Relaxed crystal structures

YMoSbO7 (P63mc), relaxed in r2SCAN+rVV10:
{"group": "P6_3mc", "cell": {"a": 5.906, "c": 10.627}, "sites": [["Y", "2b", "1/3", "2/3", 0], ["Mo", "2a", 0, 0, 0.1433], ["Sb", "2b", "1/3", "2/3", 0.3236], ["O", "2a", 0, 0, 0.4859], ["O", "6c", 0.1744, 0.8256, 0.1806], ["O", "6c", 0.4951, 0.5049, 0.4001]]}

YMoSbO7 (R-3), relaxed in r2SCAN+rVV10:
{"group": "R-3", "cell": {"a": 5.298, "c": 36.337}, "sites": [["Y", "6c", 0, 0, 0.0722], ["Sb", "6c", 0, 0, 0.3337], ["Mo", "6c", 0, 0, 0.2119], ["O", "6c", 0, 0, 0.1651], ["O", "18f", 0.3642, 0.001, 0.0294], ["O", "18f", 0.357, 0.3368, 0.1024]]}

YMoSbO7 (P21/c), relaxed in r2SCAN+rVV10:
{"group": "P2_1/c", "cell": {"a": 12.529, "b": 5.243, "c": 7.552, "beta": 94.17}, "sites": [["Y", "4e", 0.414, 0.7754, 0.121], ["Sb", "4e", 0.3002, 0.2702, 0.3367], ["Mo", "4e", 0.0979, 0.7622, 0.3162], ["O", "4e", 0.3038, 0.1275, 0.0906], ["O", "4e", 0.2318, 0.5892, 0.2505], ["O", "4e", 0.1735, 0.057, 0.3613], ["O", "4e", 0.4321, 0.4846, 0.338], ["O", "4e", 0.3989, -0.0068, 0.3935], ["O", "4e", 0.0262, 0.4399, 0.2131], ["O", "4e", 0.0983, 0.6465, 0.5296]]}

YMoSbO7 (P21/c), relaxed in r2SCAN+rVV10:
{"group": "P2_1/c", "cell": {"a": 25.29, "b": 5.26, "c": 7.53, "beta": 94.07}, "sites": [["Y", "4e", 0.3088, 0.7767, 0.1601], ["Y", "4e", 0.3943, 0.2271, 0.9185], ["Sb", "4e", 0.253, 0.2737, 0.376], ["Sb", "4e", 0.4518, 0.7307, 0.7046], ["Mo", "4e", 0.1525, 0.7725, 0.3554], ["Mo", "4e", 0.054, 0.2792, 0.2314], ["O", "4e", 0.2545, 0.1266, 0.1307], ["O", "4e", 0.2185, 0.5903, 0.2896], ["O", "4e", 0.1901, 0.0628, 0.4025], ["O", "4e", 0.3181, 0.4873, 0.3767], ["O", "4e", 0.302, 0.9971, 0.4343], ["O", "4e", 0.1149, 0.4505, 0.251], ["O", "4e", 0.1527, 0.648, 0.5677], ["O", "4e", 0.0914, 0.9446, 0.3273], ["O", "4e", 0.0525, 0.1696, 1.0131], ["O", "4e", 0.0096, 0.5375, 0.2122], ["O", "4e", 0.4498, 0.8785, 0.9515], ["O", "4e", 0.4799, 0.4052, 0.8136], ["O", "4e", 0.3854, 0.5219, 0.7021], ["O", "4e", 0.4043, 0.0111, 0.647]]}

YMoSbO7 (P212121), relaxed in r2SCAN+rVV10:
{"group": "P2_12_12_1", "cell": {"a": 7.434, "b": 9.97, "c": 7.046}, "sites": [["Y", "4a", 0.2822, 0.2566, 0.9382], ["Mo", "4a", 0.1906, 0.2493, 0.453], ["Sb", "4a", -0.0008, 0.0053, 0.7694], ["O", "4a", -0.028, 0.2523, 0.3708], ["O", "4a", 0.0175, 0.3918, 0.9554], ["O", "4a", 0.0243, 0.108, 1.0037], ["O", "4a", 0.1961, 0.3885, 0.6371], ["O", "4a", 0.7865, 0.3949, 0.6669], ["O", "4a", 0.1715, 0.139, 0.6759], ["O", "4a", 0.7995, 0.1373, 0.7212]]}

YMoSbO7 (P-1), relaxed in r2SCAN+rVV10:
{"group": "P-1", "cell": {"a": 7.53, "b": 7.337, "c": 5.308, "alpha": 94.77, "beta": 87.23, "gamma": 85.32}, "sites": [["Y", "2i", 0.1732, 0.355, 0.6625], ["Sb", "2i", 0.9373, 0.0961, 0.2672], ["Mo", "2i", 0.4776, 0.7068, 0.9195], ["O", "2i", 0.1576, 0.0472, 0.4549], ["O", "2i", 0.0391, 0.1558, 0.9322], ["O", "2i", 0.9333, 0.3485, 0.4077], ["O", "2i", 0.3101, 0.8777, 0.8403], ["O", "2i", 0.3289, 0.5267, 0.9559], ["O", "2i", 0.626, 0.6628, 0.6526], ["O", "2i", 0.5673, 0.8014, 0.1902]]}

YMoSbO7 (P-1), relaxed in r2SCAN+rVV10:
{"group": "P-1", "cell": {"a": 12.615, "b": 5.261, "c": 7.391, "alpha": 89.38, "beta": 93.92, "gamma": 91.94}, "sites": [["Y", "2i", 0.4041, 0.8001, 0.1198], ["Y", "2i", 0.423, 0.7418, 0.6218], ["Sb", "2i", 0.2995, 0.2883, 0.339], ["Mo", "2i", 0.2974, 0.2552, 0.84], ["Mo", "2i", 0.0971, 0.7674, 0.2763], ["Sb", "2i", 0.0998, 0.7495, 0.7727], ["O", "2i", 0.3035, 0.1516, 0.0868], ["O", "2i", 0.3093, 0.3838, 0.5955], ["O", "2i", 0.2413, 0.6041, 0.2451], ["O", "2i", 0.2423, 0.9277, 0.7542], ["O", "2i", 0.1763, 0.0647, 0.3547], ["O", "2i", 0.179, 0.43, 0.8559], ["O", "2i", 0.4354, 0.5018, 0.3334], ["O", "2i", 0.4326, 0.0365, 0.8403], ["O", "2i", 0.4028, 1.021, 0.3942], ["O", "2i", 0.3955, 0.5153, 0.8961], ["O", "2i", 0.03, 0.4557, 0.2091], ["O", "2i", 0.0265, 0.0643, 0.7047], ["O", "2i", 0.1066, 0.648, 0.5203], ["O", "2i", 0.1059, 0.8516, 0.0277]]}

YMoSbO7 (C2/c), relaxed in r2SCAN+rVV10:
{"group": "C2/c", "cell": {"a": 27.383, "b": 5.301, "c": 7.555, "beta": 110.77}, "sites": [["Y", "8f", 0.2091, 0.0253, 0.0792], ["Sb", "8f", 0.1524, 0.5135, 0.2381], ["Mo", "8f", 0.0564, 0.0007, 0.1214], ["O", "8f", 0.1561, 0.3777, 0.9948], ["O", "8f", 0.1179, 0.8283, 0.1123], ["O", "8f", 0.0913, 0.3064, 0.2021], ["O", "8f", 0.216, 0.7331, 0.3023], ["O", "8f", 0.2015, 0.2414, 0.3437], ["O", "8f", 0.0576, 0.8738, 0.3313], ["O", "8f", -0.007, 0.2098, 0.0479]]}

YMoSbO7 (P21/m), relaxed in r2SCAN+rVV10:
{"group": "P2_1/m", "cell": {"a": 6.325, "b": 7.448, "c": 7.787, "beta": 119.23}, "sites": [["Y", "2e", 0.4515, 0.25, 0.9922], ["Sb", "2a", 0, 0, 0], ["Mo", "2e", 1.0744, 0.25, 0.4014], ["O", "2e", 1.0545, 0.25, 0.95], ["O", "4f", 0.3181, -0.034, 0.0363], ["O", "4f", 0.1412, 0.0575, 0.2975], ["O", "2e", 0.7642, 0.25, 0.3197], ["O", "2e", 0.2391, 0.25, 0.6569]]}

YMoSbO7 (P2/c), relaxed in r2SCAN+rVV10:
{"group": "P2/c", "cell": {"a": 6.756, "b": 6.314, "c": 7.522, "beta": 108.52}, "sites": [["Y", "2e", 0, 0.4559, 0.25], ["Sb", "2a", 0, 0, 0], ["Mo", "2f", 0.5, 0.2056, 0.25], ["O", "2e", 0, 0.0832, 0.25], ["O", "4g", 0.3209, 0.0406, 0.0766], ["O", "4g", 0.3516, 0.3698, 0.3434], ["O", "4g", 0.9749, 0.2978, 0.9537]]}

YMoSbO7 (P-1), relaxed in r2SCAN+rVV10:
{"group": "P-1", "cell": {"a": 5.692, "b": 8.983, "c": 9.783, "alpha": 105.81, "beta": 89.99, "gamma": 95.02}, "sites": [["Y", "2i", 0.1333, 0.6559, 0.1742], ["Y", "2i", 0.3621, 0.3402, 0.5949], ["Mo", "2i", 0.1456, 0.687, 0.6802], ["Mo", "2i", 0.3596, 0.3157, 0.089], ["Sb", "1a", 0, 0, 0], ["Sb", "1b", 0, 0, 0.5], ["Sb", "2i", 0.4877, 0.9922, 0.2477], ["O", "2i", 0.0309, 0.2001, 0.6362], ["O", "2i", 0.0338, 0.1967, 0.1492], ["O", "2i", 0.1056, 0.3473, 0.423], ["O", "2i", 0.1316, 0.5165, 0.7457], ["O", "2i", 0.1469, 0.3863, 0.9946], ["O", "2i", 0.1954, 0.9122, 0.1255], ["O", "2i", 0.2093, 0.9146, 0.6393], ["O", "2i", 0.2967, 0.0916, 0.9303], ["O", "2i", 0.2991, 0.0802, 0.4205], ["O", "2i", 0.3578, 0.6165, 0.5511], ["O", "2i", 0.3692, 0.4829, 0.2413], ["O", "2i", 0.3881, 0.649, 0.9957], ["O", "2i", 0.4674, 0.809, 0.8026], ["O", "2i", 0.4684, 0.7921, 0.2815]]}

YWSbO7 (P21/c), relaxed in r2SCAN+rVV10:
{"group": "P2_1/c", "cell": {"a": 25.361, "b": 5.261, "c": 7.522, "beta": 94.38}, "sites": [["Y", "4e", 0.3095, 0.7773, 0.1571], ["Y", "4e", 0.3944, 0.2268, 0.9166], ["Sb", "4e", 0.2533, 0.2702, 0.373], ["Sb", "4e", 0.4519, 0.7307, 0.7037], ["W", "4e", 0.1528, 0.7667, 0.3459], ["W", "4e", 0.053, 0.2701, 0.2395], ["O", "4e", 0.2553, 0.1274, 0.1271], ["O", "4e", 0.2184, 0.5871, 0.2886], ["O", "4e", 0.1909, 0.0601, 0.3956], ["O", "4e", 0.318, 0.4858, 0.373], ["O", "4e", 0.3027, 0.9955, 0.4313], ["O", "4e", 0.114, 0.4564, 0.2548], ["O", "4e", 0.153, 0.6562, 0.5674], ["O", "4e", 0.0916, 0.9523, 0.3236], ["O", "4e", 0.0522, 0.1766, 1.0131], ["O", "4e", 0.0089, 0.5401, 0.2164], ["O", "4e", 0.4499, 0.8787, 0.9505], ["O", "4e", 0.4799, 0.4052, 0.8133], ["O", "4e", 0.3858, 0.5215, 0.6997], ["O", "4e", 0.4045, 0.0107, 0.6453]]}

YWSbO7 (P-1), relaxed in r2SCAN+rVV10:
{"group": "P-1", "cell": {"a": 5.703, "b": 9.01, "c": 9.777, "alpha": 105.73, "beta": 89.99, "gamma": 95.36}, "sites": [["Y", "2i", 0.1333, 0.6521, 0.1745], ["Y", "2i", 0.3611, 0.3438, 0.5968], ["W", "2i", 0.148, 0.6911, 0.6792], ["W", "2i", 0.3587, 0.3123, 0.086], ["Sb", "1a", 0, 0, 0], ["Sb", "1b", 0, 0, 0.5], ["Sb", "2i", 0.4831, 0.9911, 0.2486], ["O", "2i", 0.0316, 0.1983, 0.6371], ["O", "2i", 0.0383, 0.1966, 0.1491], ["O", "2i", 0.1068, 0.3453, 0.4246], ["O", "2i", 0.1303, 0.5193, 0.7448], ["O", "2i", 0.1484, 0.3854, 0.9912], ["O", "2i", 0.1932, 0.9127, 0.1255], ["O", "2i", 0.2097, 0.9144, 0.6415], ["O", "2i", 0.2984, 0.0918, 0.9318], ["O", "2i", 0.2992, 0.0798, 0.4211], ["O", "2i", 0.3571, 0.617, 0.5482], ["O", "2i", 0.3711, 0.4805, 0.2388], ["O", "2i", 0.3852, 0.6507, 0.9981], ["O", "2i", 0.4638, 0.8101, 0.8029], ["O", "2i", 0.4673, 0.7926, 0.2829]]}
